Relaxed surfaces of Mn2AlSc3O8 (P4332)

Miller indices refer to the conventional cell with roughly a = 8.7 Å. A slab's termination, or an adsorbate's site, needn't be the most stable one. Unless it was free, the lattice is the bulk crystal's, which may come from another functional.

A (100) slab (8 Al, 16 Mn, 64 O and 24 Sc atoms), relaxed in r2SCAN:
112
Lattice="8.6608 0 0 0 8.6608 0 0 0 32.2197" pbc="T T F"
Mn 0.733 0.777 8.302
O 3.191 1.002 8.361
Sc 5.294 1.172 8.543
O 0.795 3.205 8.522
O 7.661 5.089 8.529
O 5.279 7.804 8.507
O 7.509 1.365 8.556
Sc 3.29 7.58 8.619
O 5.739 3.155 8.676
Sc 0.985 5.332 8.652
O 3.022 5.576 8.69
O 1.12 7.511 8.693
Al 7.594 3.288 8.789
Mn 6.49 6.464 9.438
Mn 2.286 2.333 9.612
O 1.01 0.859 10.637
O 5.449 1.205 10.591
O 7.556 3.135 10.639
O 2.996 7.561 10.637
Sc 7.53 1.032 10.679
Sc 5.466 3.371 10.671
Sc 3.252 5.479 10.73
O 1.117 5.629 10.665
Al 1.052 7.556 10.669
O 7.789 7.627 10.707
O 3.369 3.391 10.864
O 5.336 5.424 10.926
Mn 0.001 4.351 11.842
Mn 4.305 8.643 11.804
O 1.015 7.616 12.596
Sc 1.146 1.038 12.812
O 7.68 0.954 12.756
O 5.384 3.498 12.814
O 3.462 5.367 12.85
Sc 7.58 7.491 12.794
Al 5.398 5.43 12.859
O 5.482 7.361 12.892
O 1.196 3.136 12.979
Sc 3.326 3.279 12.966
O 7.336 5.438 12.955
O 3.212 1.167 13.08
Mn 6.481 2.175 13.94
Mn 2.146 6.506 13.937
O 5.417 5.495 14.812
O 1.291 1.095 14.917
O 7.461 7.466 14.918
O 5.167 1.023 15.045
Al 3.228 1.081 15.017
O 3.159 3.017 15.028
Sc 7.492 5.35 15.044
Sc 5.345 7.587 14.966
Sc 1.058 3.171 15.093
O 0.956 5.295 15.133
O 3.257 7.813 15.084
O 7.625 3.27 15.263
Mn 8.656 0.001 16.099
Mn 4.326 4.33 16.121
O 3.294 1.061 16.957
Sc 5.389 1.16 17.126
O 7.588 5.178 17.136
O 5.287 7.696 17.087
O 7.489 1.313 17.192
Al 7.559 3.249 17.202
O 0.837 3.307 17.174
Sc 3.162 7.641 17.176
O 5.621 3.236 17.303
Sc 1.014 5.404 17.253
O 3.131 5.525 17.302
O 1.086 7.496 17.408
Mn 2.151 2.156 18.28
Mn 6.476 6.485 18.282
O 7.543 3.164 19.14
O 5.526 1.195 19.241
Sc 7.657 1.052 19.254
O 1.151 5.63 19.328
O 3.006 7.553 19.265
O 1.054 0.833 19.405
Sc 5.476 3.293 19.408
Sc 3.25 5.5 19.426
Al 1.067 7.562 19.36
O 7.792 7.624 19.37
O 3.349 3.376 19.464
O 5.345 5.375 19.623
Mn 8.636 4.348 20.415
Mn 4.331 8.641 20.377
O 1.006 7.567 21.294
O 7.699 0.939 21.356
Sc 1.136 0.96 21.548
Sc 3.199 3.298 21.541
O 3.458 5.364 21.513
Sc 7.582 7.513 21.489
O 3.226 1.195 21.581
O 1.119 3.126 21.628
O 5.341 3.471 21.583
Al 5.382 5.435 21.551
O 7.326 5.43 21.582
O 5.447 7.362 21.555
Mn 6.617 1.998 22.608
Mn 2.16 6.528 22.782
Al 3.264 1.043 23.43
O 1.409 1.175 23.543
O 5.451 5.48 23.527
O 7.352 7.416 23.529
Sc 7.62 5.412 23.6
Sc 5.316 7.659 23.567
O 5.126 1.125 23.698
O 3.179 2.965 23.663
Sc 0.963 3.158 23.677
O 0.949 5.188 23.713
O 3.33 7.902 23.69
O 7.521 3.329 23.859
Mn 5.064 3.553 23.917

A (100) slab (8 Al, 16 Mn, 64 O and 24 Sc atoms), relaxed in r2SCAN with the first 58 atoms held:
112
Lattice="8.6608 0 0 0 8.6608 0 0 0 32.104" pbc="T T F"
O 1.013 7.598 11.663
O 7.689 0.971 11.78
O 5.393 3.477 11.822
Sc 7.578 7.513 11.826
Sc 1.148 1.017 11.892
O 3.477 5.343 11.872
Al 5.413 5.413 11.892
O 5.483 7.349 11.912
O 1.194 3.137 12.003
Sc 3.313 3.248 11.957
O 7.349 5.433 11.961
O 3.228 1.152 12.12
Mn 6.495 2.166 12.975
Mn 2.166 6.497 12.973
O 5.433 5.483 13.828
O 7.467 7.467 13.946
O 1.311 1.103 13.987
O 3.178 3.019 14.037
Sc 5.348 7.578 13.991
O 5.184 1.013 14.077
Al 3.248 1.083 14.057
Sc 1.083 3.182 14.122
Sc 7.513 5.348 14.057
O 3.268 7.807 14.126
O 0.971 5.302 14.168
O 7.648 3.268 14.286
Mn 0.001 0.001 15.14
Mn 4.331 4.329 15.138
O 3.317 1.063 15.993
O 5.302 7.689 16.111
Sc 5.413 1.148 16.157
O 7.509 1.311 16.242
Al 7.578 3.248 16.222
O 0.854 3.317 16.202
O 7.598 5.184 16.152
Sc 3.182 7.644 16.222
O 5.642 3.228 16.292
Sc 1.017 5.413 16.287
O 3.137 5.524 16.333
O 1.103 7.509 16.451
Mn 2.164 2.164 17.304
Mn 6.497 6.495 17.306
O 7.558 3.178 18.158
Sc 7.644 1.083 18.322
O 5.524 1.194 18.276
O 3.019 7.558 18.318
Sc 5.478 3.313 18.387
O 1.152 5.642 18.367
Al 1.083 7.578 18.387
O 7.807 7.648 18.407
O 1.063 0.854 18.457
O 3.359 3.359 18.498
Sc 3.248 5.478 18.453
O 5.343 5.393 18.616
Mn 8.66 4.331 19.469
Mn 4.329 8.66 19.471
O 1.013 7.598 20.324
O 7.689 0.971 20.441
O 5.142 7.921 7.362
Sc 5.741 1.176 7.486
O 0.761 3.453 7.548
O 7.616 1.457 7.645
O 5.729 3.175 7.645
O 7.557 5.203 7.592
Sc 3.207 7.432 7.634
Sc 0.877 5.501 7.699
O 3.021 5.541 7.727
Al 7.602 3.382 7.809
O 1.21 7.533 7.789
Mn 6.396 6.565 8.49
Mn 1.81 2.492 8.832
O 5.536 1.178 9.532
Sc 7.665 1.068 9.672
O 7.553 3.194 9.658
Sc 5.443 3.336 9.661
O 1.118 5.666 9.729
Al 1.082 7.61 9.682
O 3.06 7.56 9.655
O 7.796 7.663 9.728
O 1.096 0.883 9.807
O 3.323 3.335 9.843
Sc 3.229 5.454 9.787
O 5.316 5.408 9.932
Mn 4.358 0.014 10.806
Mn 0.009 4.374 10.871
O 3.563 5.453 20.408
Sc 1.147 1.005 20.543
O 5.357 3.479 20.547
Al 5.425 5.394 20.519
Sc 7.585 7.533 20.497
Sc 3.227 3.346 20.572
O 7.344 5.416 20.643
O 5.478 7.312 20.604
O 1.145 3.08 20.696
O 3.235 1.248 20.822
Mn 6.562 2.138 21.795
Mn 2.307 6.231 21.847
O 2.74 4.28 22.384
O 5.218 0.887 22.62
O 1.299 0.965 22.642
O 7.366 7.459 22.615
Sc 5.317 7.56 22.615
Al 3.357 0.886 22.667
Sc 7.562 5.252 22.669
O 5.455 5.371 22.678
Sc 1.246 3.04 22.884
O 7.89 3.294 22.901
O 3.288 7.755 22.873
O 0.739 5.871 23.162
Mn 0.627 7.841 23.193
Mn 4.367 3.813 23.368
O 3.193 2.296 23.751

A (210) slab (12 Al, 24 Mn, 96 O and 36 Sc atoms), relaxed in r2SCAN:
168
Lattice="8.6608 0 0 0 19.3662 0 0 0 26.5171" pbc="T T F"
O 7.466 5.998 7.703
O 0.775 10.956 7.849
O 5.587 11.43 7.826
O 2.805 16.027 7.802
O 4.922 1.359 7.912
O 1.576 1.429 7.957
Sc 7.388 10.862 8.02
O 8.105 15.966 8.034
O 3.589 6.238 8.098
Sc 5.693 6.27 8.161
Al 1.212 15.8 8.311
Al 3.247 1.262 8.467
Mn 0.688 19.179 8.509
Mn 1.835 12.343 8.661
Mn 6.112 2.715 8.757
O 7.605 9.094 8.786
Sc 1.004 9.213 8.94
O 5.54 14.173 8.925
Sc 7.475 14.159 8.931
Sc 5.358 18.932 8.95
O 1.238 4.36 9.018
Sc 3.218 4.532 9.017
O 1.007 14.138 8.992
O 5.349 4.476 9.15
O 3.031 9.187 9.082
O 7.483 18.938 9.058
O 3.321 18.988 9.078
Mn 8.618 5.908 9.237
Mn 4.135 15.56 9.167
Sc 5.245 12.257 9.541
O 7.468 12.198 9.629
Sc 1.008 2.572 9.701
O 3.183 2.489 9.754
Sc 3.284 7.357 9.814
O 1.052 16.834 9.845
Sc 7.588 16.96 9.804
O 5.511 17.123 9.861
O 7.611 2.23 9.967
O 5.414 7.052 10.015
O 1.178 7.395 10.021
O 3.213 12.189 10.079
Mn 6.489 8.768 10.408
Mn 2.208 18.299 10.6
O 0.83 0.526 10.713
O 7.668 15.094 10.741
O 5.636 0.421 10.784
Al 7.555 0.48 10.844
O 3.492 5.39 10.813
O 1.092 9.968 10.849
Sc 3.224 10.206 10.835
O 5.304 10.38 10.804
O 7.332 5.247 10.907
Al 5.396 5.351 10.924
Sc 1.106 14.943 10.988
O 3.173 14.873 11.043
Mn 8.647 11.656 11.267
Mn 4.365 1.974 11.394
O 7.562 18.092 11.609
O 0.963 3.23 11.739
O 3.039 8.302 11.727
O 5.163 13.062 11.706
Sc 7.523 3.386 11.786
Al 1.131 8.23 11.753
Al 3.267 13.083 11.797
O 5.43 3.64 11.857
O 7.862 8.243 11.852
O 1.306 13.124 11.871
Sc 5.502 17.891 11.89
O 3.427 17.831 12.047
Mn 2.177 4.847 12.279
Mn 6.478 14.468 12.345
O 7.613 1.393 12.507
Sc 7.62 6.355 12.617
O 3.344 11.341 12.625
Sc 5.455 11.291 12.645
Sc 1.057 1.366 12.7
O 5.502 6.18 12.655
O 1.054 6.505 12.694
O 1.216 15.824 12.843
O 3.157 1.385 12.903
O 7.54 11.245 12.942
Sc 3.354 15.866 12.859
O 5.434 16.138 12.973
Mn 4.304 7.766 13.229
Mn 8.635 17.41 13.288
O 1.104 9.038 13.544
O 7.488 4.424 13.614
O 3.21 13.931 13.575
Sc 7.685 9.31 13.658
O 5.546 9.353 13.674
Sc 5.387 4.444 13.817
O 5.384 18.672 13.823
O 7.674 13.835 13.892
Sc 1.124 13.885 13.872
Sc 3.289 18.821 13.9
O 1.172 18.997 13.862
O 3.283 4.417 14.01
Mn 6.507 0.963 14.238
Mn 2.147 10.708 14.173
O 7.757 7.345 14.47
Sc 1.172 7.285 14.627
O 5.636 12.052 14.646
O 1.1 2.17 14.66
Sc 3.193 2.424 14.731
Al 7.597 12.093 14.72
O 3.532 16.933 14.666
O 5.294 2.58 14.778
O 0.832 12.114 14.811
Al 5.461 16.946 14.764
O 7.369 16.874 14.79
O 3.231 7.085 14.908
Mn 0.035 3.836 15.123
Mn 4.317 13.52 15.25
Sc 5.436 10.233 15.529
O 7.503 10.303 15.474
Al 1.065 0.459 15.593
O 3.001 0.563 15.61
O 7.823 0.419 15.704
Al 3.225 5.33 15.673
O 1.305 5.388 15.733
O 0.974 14.796 15.714
Sc 7.554 14.97 15.682
O 5.422 15.209 15.668
O 5.16 5.284 15.804
O 3.337 10.083 15.776
Mn 6.538 6.877 15.917
Mn 2.159 16.408 16.109
O 7.544 12.987 16.438
O 3.281 3.58 16.55
O 5.508 17.781 16.496
O 1.084 18.124 16.502
O 1.18 8.053 16.656
Sc 3.258 8.216 16.713
O 5.382 8.343 16.672
Sc 7.614 17.819 16.703
Sc 5.339 3.238 16.816
O 7.513 3.32 16.763
O 3.138 12.978 16.888
Sc 0.915 12.919 16.977
Mn 4.287 19.269 17.28
O 1.018 1.333 17.367
O 7.651 6.188 17.439
Mn 8.466 9.616 17.35
O 7.361 15.989 17.435
Sc 7.548 1.278 17.5
O 5.568 1.45 17.499
O 3.153 6.238 17.459
O 5.337 11.038 17.525
Sc 1.027 6.244 17.567
O 1.21 11.003 17.592
Sc 3.145 11.017 17.586
Sc 5.335 15.963 17.577
O 3.275 16.083 17.731
Mn 1.781 3.095 17.76
Mn 6.165 12.833 17.856
Mn 5.019 5.997 18.008
Al 7.578 4.548 18.051
Al 5.543 9.376 18.206
Sc 1.363 18.906 18.356
O 7.92 18.938 18.419
O 3.775 9.21 18.483
Sc 3.058 14.314 18.498
O 5.907 4.381 18.56
O 0.592 4.451 18.605
O 7.135 9.15 18.715
O 1.257 13.746 18.691
O 5.105 14.22 18.668
O 3.135 19.178 18.814
